Relaxed structures from a DFT study of these cases:
- S on W's site in W (Im-3m)
- interstitial S in W (Im-3m)

They can include metastable forms and reference structures, such as a clean host or a free molecule. Learned potentials proposed many of the starting structures, and made any amorphous part.

A periodic cell (1 S and 216 W atoms), relaxed in r2SCAN:
217
Lattice="-9.507 9.507 9.507 9.507 -9.507 9.507 9.507 9.507 -9.507" pbc="T T T"
W 7.911 7.911 -7.912
W 11.091 7.908 -7.885
W 7.908 11.091 -7.885
W 9.455 9.455 -6.261
W 11.091 4.749 -4.749
W 7.905 7.905 -4.731
W 11.091 7.905 -4.717
W 4.749 11.091 -4.749
W 7.905 11.091 -4.717
W 6.339 6.339 -3.167
W 9.504 6.327 -3.158
W 12.679 6.327 -3.158
W 6.327 9.504 -3.158
W 6.327 12.679 -3.158
W 9.497 9.497 -3.141
W 7.92 1.584 -1.586
W 11.091 1.584 -1.584
W 14.263 1.584 -1.586
W 7.922 4.749 -1.584
W 11.091 4.747 -1.582
W 14.261 4.749 -1.584
W 4.765 4.765 -1.595
W 1.584 7.92 -1.586
W 4.749 7.922 -1.584
W 7.917 7.917 -1.577
W 11.091 7.915 -1.574
W 1.584 11.091 -1.584
W 4.747 11.091 -1.582
W 7.915 11.091 -1.574
W 1.584 14.263 -1.586
W 4.749 14.261 -1.584
W 6.338 0.004 0
W 9.505 0.004 0
W 12.678 0.004 0
W 15.845 0.004 0
S 1.584 1.584 0
W 3.219 3.219 0
W 6.338 3.164 0
W 9.505 3.165 0
W 12.678 3.165 0
W 15.845 3.164 0
W 0.004 6.338 0
W 3.164 6.338 0
W 6.336 6.336 0
W 9.504 6.33 0
W 12.679 6.33 0
W 0.004 9.505 0
W 3.165 9.505 0
W 6.33 9.504 0
W 9.502 9.502 0
W 0.004 12.678 0
W 3.165 12.678 0
W 6.33 12.679 0
W 0.004 15.845 0
W 3.164 15.845 0
W 4.765 -1.596 1.595
W 7.922 -1.58 1.584
W 11.091 -1.578 1.582
W 14.261 -1.58 1.584
W 4.768 1.584 1.622
W 7.92 1.584 1.586
W 11.091 1.584 1.584
W 14.263 1.584 1.586
W 7.922 4.749 1.584
W 11.091 4.747 1.582
W 14.261 4.749 1.584
W -1.596 4.765 1.595
W 1.584 4.768 1.622
W 4.765 4.765 1.595
W -1.58 7.922 1.584
W 1.584 7.92 1.586
W 4.749 7.922 1.584
W 7.917 7.917 1.577
W 11.091 7.915 1.574
W -1.578 11.091 1.582
W 1.584 11.091 1.584
W 4.747 11.091 1.582
W 7.915 11.091 1.574
W -1.58 14.261 1.584
W 1.584 14.263 1.586
W 4.749 14.261 1.584
W 1.584 1.584 2.119
W 9.497 9.497 3.141
W 9.504 -3.158 3.158
W 12.679 -3.158 3.158
W 3.221 -0.052 3.246
W 6.349 -0.002 3.178
W 9.508 0.004 3.168
W 12.674 0.004 3.168
W 15.834 -0.002 3.178
W -0.052 3.221 3.246
W 3.221 3.221 3.246
W 6.349 3.171 3.178
W 9.508 3.165 3.168
W 12.674 3.165 3.168
W 15.834 3.171 3.178
W -0.002 6.349 3.178
W 3.171 6.349 3.178
W 6.339 6.339 3.167
W 9.504 6.327 3.158
W 12.679 6.327 3.158
W -3.158 9.504 3.158
W 0.004 9.508 3.168
W 3.165 9.508 3.168
W 6.327 9.504 3.158
W -3.158 12.679 3.158
W 0.004 12.674 3.168
W 3.165 12.674 3.168
W 6.327 12.679 3.158
W -0.002 15.834 3.178
W 3.171 15.834 3.178
W 11.091 -1.58 4.749
W 11.091 4.749 4.749
W 7.905 7.905 4.731
W 11.091 7.905 4.717
W -1.58 11.091 4.749
W 4.749 11.091 4.749
W 7.905 11.091 4.717
W 4.771 -1.602 4.776
W 7.927 -1.58 4.753
W 14.256 -1.58 4.753
W 4.771 1.584 4.79
W 7.927 1.584 4.758
W 11.091 1.584 4.753
W 7.927 4.749 4.753
W 14.256 4.749 4.753
W -1.602 4.771 4.776
W 1.584 4.771 4.79
W 4.771 4.771 4.776
W -1.58 7.927 4.753
W 1.584 7.927 4.758
W 4.749 7.927 4.753
W 1.584 11.091 4.753
W -1.58 14.256 4.753
W 4.749 14.256 4.753
W 1.584 1.584 4.872
W 6.337 -3.168 6.34
W 9.505 -3.158 6.329
W 12.678 -3.158 6.329
W 6.349 -0.003 6.349
W 9.511 0.001 6.339
W 12.672 0.001 6.339
W 6.349 3.172 6.349
W 9.511 3.168 6.339
W 12.672 3.168 6.339
W -3.168 6.337 6.34
W -0.003 6.349 6.349
W 3.172 6.349 6.349
W 6.337 6.337 6.34
W 9.505 6.327 6.329
W 12.678 6.327 6.329
W -3.158 9.505 6.329
W 0.001 9.511 6.339
W 3.168 9.511 6.339
W 6.327 9.505 6.329
W 9.455 9.455 6.261
W -3.158 12.678 6.329
W 0.001 12.672 6.339
W 3.168 12.672 6.339
W 6.327 12.678 6.329
W 3.179 -0.01 6.366
W -0.01 3.179 6.366
W 3.179 3.179 6.366
W 7.911 -4.742 7.912
W 11.091 -4.739 7.885
W 4.759 -1.59 7.93
W 7.927 -1.585 7.923
W 1.584 1.584 7.945
W 4.761 1.584 7.933
W 7.929 1.584 7.925
W -1.59 4.759 7.93
W 1.584 4.761 7.933
W 4.759 4.759 7.93
W 7.927 4.754 7.923
W -4.742 7.911 7.912
W -1.585 7.927 7.923
W 1.584 7.929 7.925
W 4.754 7.927 7.923
W 7.911 7.911 7.912
W 11.091 7.908 7.885
W -4.739 11.091 7.885
W 7.908 11.091 7.885
W 9.457 -6.288 9.507
W 6.34 -3.171 9.507
W 3.174 -0.005 9.507
W 6.346 -0.003 9.507
W -0.005 3.174 9.507
W 3.174 3.174 9.507
W 6.346 3.172 9.507
W -3.171 6.34 9.507
W -0.003 6.346 9.507
W 3.172 6.346 9.507
W 6.34 6.34 9.507
W -6.288 9.457 9.507
W 9.457 9.457 9.507
W 4.759 -1.59 11.084
W 1.584 1.584 11.069
W 4.761 1.584 11.081
W -1.59 4.759 11.084
W 1.584 4.761 11.081
W 4.759 4.759 11.084
W 3.179 -0.01 12.648
W -0.01 3.179 12.648
W 3.179 3.179 12.648
W 6.337 -3.168 12.674
W -3.168 6.337 12.674
W 6.337 6.337 12.674
W 1.584 1.584 14.142
W 4.771 -1.602 14.238
W 4.771 1.584 14.224
W -1.602 4.771 14.238
W 1.584 4.771 14.224
W 4.771 4.771 14.238
W 3.221 -0.052 15.768
W -0.052 3.221 15.768
W 3.221 3.221 15.768
W 1.584 1.584 16.895

A periodic cell (1 S and 215 W atoms), relaxed in r2SCAN:
216
Lattice="-9.507 9.507 9.507 9.507 -9.507 9.507 9.507 9.507 -9.507" pbc="T T T"
W 7.916 7.926 -7.916
W 7.929 11.082 -7.929
W 6.349 6.35 -6.349
W 6.343 9.505 -6.343
W 9.507 9.482 -6.303
W 4.754 4.753 -4.754
W 7.925 4.757 -4.758
W 11.089 4.757 -4.758
W 4.757 7.923 -4.757
W 4.755 11.088 -4.755
W 7.921 7.921 -4.742
W 3.168 3.166 -3.168
W 6.336 3.169 -3.169
W 9.507 3.17 -3.17
W 12.678 3.169 -3.169
W 3.17 6.337 -3.17
W 6.336 6.336 -3.173
W 9.507 6.336 -3.167
W 3.169 9.509 -3.169
W 6.336 9.506 -3.168
W 3.169 12.682 -3.169
W 4.755 1.587 -1.588
W 7.921 1.584 -1.585
W 11.093 1.584 -1.585
W 14.259 1.587 -1.588
W 1.588 4.757 -1.588
W 4.752 4.752 -1.584
W 7.921 4.753 -1.585
W 11.093 4.753 -1.585
W 1.584 7.922 -1.584
W 4.753 7.922 -1.586
W 7.922 7.922 -1.583
W 1.584 11.092 -1.584
W 4.753 11.094 -1.585
W 1.583 14.257 -1.583
W 6.337 0 0
W 9.507 0 0
W 12.677 0 0
S 0 0.484 0
W 0 3.225 0
W 3.168 3.162 0
W 6.338 3.169 0
W 9.507 3.169 0
W 12.676 3.169 0
W 15.846 3.162 0
W 0 6.338 0
W 3.17 6.337 0
W 6.337 6.337 0
W 9.507 6.337 0
W 0 9.509 0
W 3.169 9.507 0
W 6.337 9.507 0
W 0 12.685 0
W 3.169 12.675 0
W 3.163 15.848 0
W 0 15.858 0
W 1.59 -1.581 1.59
W 4.765 -1.586 1.586
W 7.923 -1.585 1.585
W 11.09 -1.585 1.585
W 14.249 -1.586 1.586
W 1.578 1.575 1.578
W 4.755 1.587 1.588
W 7.921 1.584 1.585
W 11.093 1.584 1.585
W 14.259 1.587 1.588
W -1.588 4.757 1.588
W 1.588 4.757 1.588
W 4.752 4.752 1.584
W 7.921 4.753 1.585
W 11.093 4.753 1.585
W -1.584 7.922 1.584
W 1.584 7.922 1.584
W 4.753 7.922 1.586
W 7.922 7.922 1.583
W -1.584 11.092 1.584
W 1.584 11.092 1.584
W 4.753 11.094 1.585
W -1.583 14.257 1.583
W 1.583 14.257 1.583
W 3.158 -3.157 3.158
W 6.334 -3.171 3.171
W 9.507 -3.169 3.17
W 12.68 -3.171 3.171
W 3.164 -0.002 3.164
W 6.339 -0.001 3.17
W 9.507 0 3.17
W 12.675 -0.001 3.17
W -3.168 3.166 3.168
W 0 3.162 3.168
W 3.168 3.166 3.168
W 6.336 3.169 3.169
W 9.507 3.17 3.17
W 12.678 3.169 3.169
W -3.17 6.337 3.17
W 0 6.337 3.17
W 3.17 6.337 3.17
W 6.336 6.336 3.173
W 9.507 6.336 3.167
W -3.169 9.509 3.169
W 0 9.507 3.169
W 3.169 9.509 3.169
W 6.336 9.506 3.168
W -3.169 12.682 3.169
W 0 12.675 3.169
W 3.169 12.682 3.169
W 0 15.848 3.163
W 7.921 7.921 4.742
W 4.753 -4.754 4.753
W 7.923 -4.755 4.755
W 11.091 -4.755 4.755
W 1.586 -1.586 4.765
W 4.75 -1.584 4.75
W 7.921 -1.585 4.754
W 11.093 -1.585 4.754
W -1.588 1.587 4.755
W 1.588 1.587 4.755
W 4.752 1.581 4.752
W 7.922 1.587 4.754
W 11.092 1.587 4.754
W -4.754 4.753 4.754
W -1.584 4.752 4.752
W 1.584 4.752 4.752
W 4.754 4.753 4.754
W 7.925 4.757 4.758
W 11.089 4.757 4.758
W -4.757 7.923 4.757
W -1.586 7.922 4.753
W 1.586 7.922 4.753
W 4.757 7.923 4.757
W -4.755 11.088 4.755
W -1.585 11.094 4.753
W 1.585 11.094 4.753
W 4.755 11.088 4.755
W 6.339 -6.341 6.339
W 3.171 -3.171 6.334
W 6.337 -3.17 6.337
W 9.507 -3.17 6.337
W 0 0 6.337
W 3.17 -0.001 6.339
W 6.338 0.002 6.338
W 9.507 0 6.338
W -3.169 3.169 6.336
W 0 3.169 6.338
W 3.169 3.169 6.336
W 6.338 3.175 6.338
W 9.507 3.168 6.338
W -6.349 6.35 6.349
W -3.173 6.336 6.336
W 0 6.337 6.337
W 3.173 6.336 6.336
W 6.349 6.35 6.349
W 9.507 6.341 6.343
W -6.343 9.505 6.343
W -3.168 9.506 6.336
W 0 9.507 6.337
W 3.168 9.506 6.336
W 6.343 9.505 6.343
W 9.507 9.482 6.303
W 4.755 -4.755 7.923
W 7.919 -4.75 7.919
W 1.585 -1.585 7.923
W 4.754 -1.585 7.921
W 7.923 -1.585 7.923
W -1.585 1.584 7.921
W 1.585 1.584 7.921
W 4.754 1.587 7.922
W 7.923 1.585 7.923
W 7.924 4.75 7.924
W -4.758 4.757 7.925
W -1.585 4.753 7.921
W 1.585 4.753 7.921
W 4.758 4.757 7.925
W -7.916 7.926 7.916
W -4.742 7.921 7.921
W -1.583 7.922 7.922
W 1.583 7.922 7.922
W 4.742 7.921 7.921
W 7.916 7.926 7.916
W -7.929 11.082 7.929
W 7.929 11.082 7.929
W 3.17 -3.169 9.507
W 6.337 -3.17 9.507
W 0 0 9.507
W 3.17 0 9.507
W 6.338 0 9.507
W -3.17 3.17 9.507
W 0 3.169 9.507
W 3.17 3.17 9.507
W 6.338 3.168 9.507
W -3.167 6.336 9.507
W 0 6.337 9.507
W 3.167 6.336 9.507
W 6.343 6.341 9.507
W -6.303 9.482 9.507
W 6.303 9.482 9.507
W 4.755 -4.755 11.091
W 1.585 -1.585 11.09
W 4.754 -1.585 11.093
W -1.585 1.584 11.093
W 1.585 1.584 11.093
W 4.754 1.587 11.092
W -4.758 4.757 11.089
W -1.585 4.753 11.093
W 1.585 4.753 11.093
W 4.758 4.757 11.089
W 3.171 -3.171 12.68
W 0 0 12.677
W 3.17 -0.001 12.675
W -3.169 3.169 12.678
W 0 3.169 12.676
W 3.169 3.169 12.678
W 1.586 -1.586 14.249
W -1.588 1.587 14.259
W 1.588 1.587 14.259
W 0 3.162 15.846
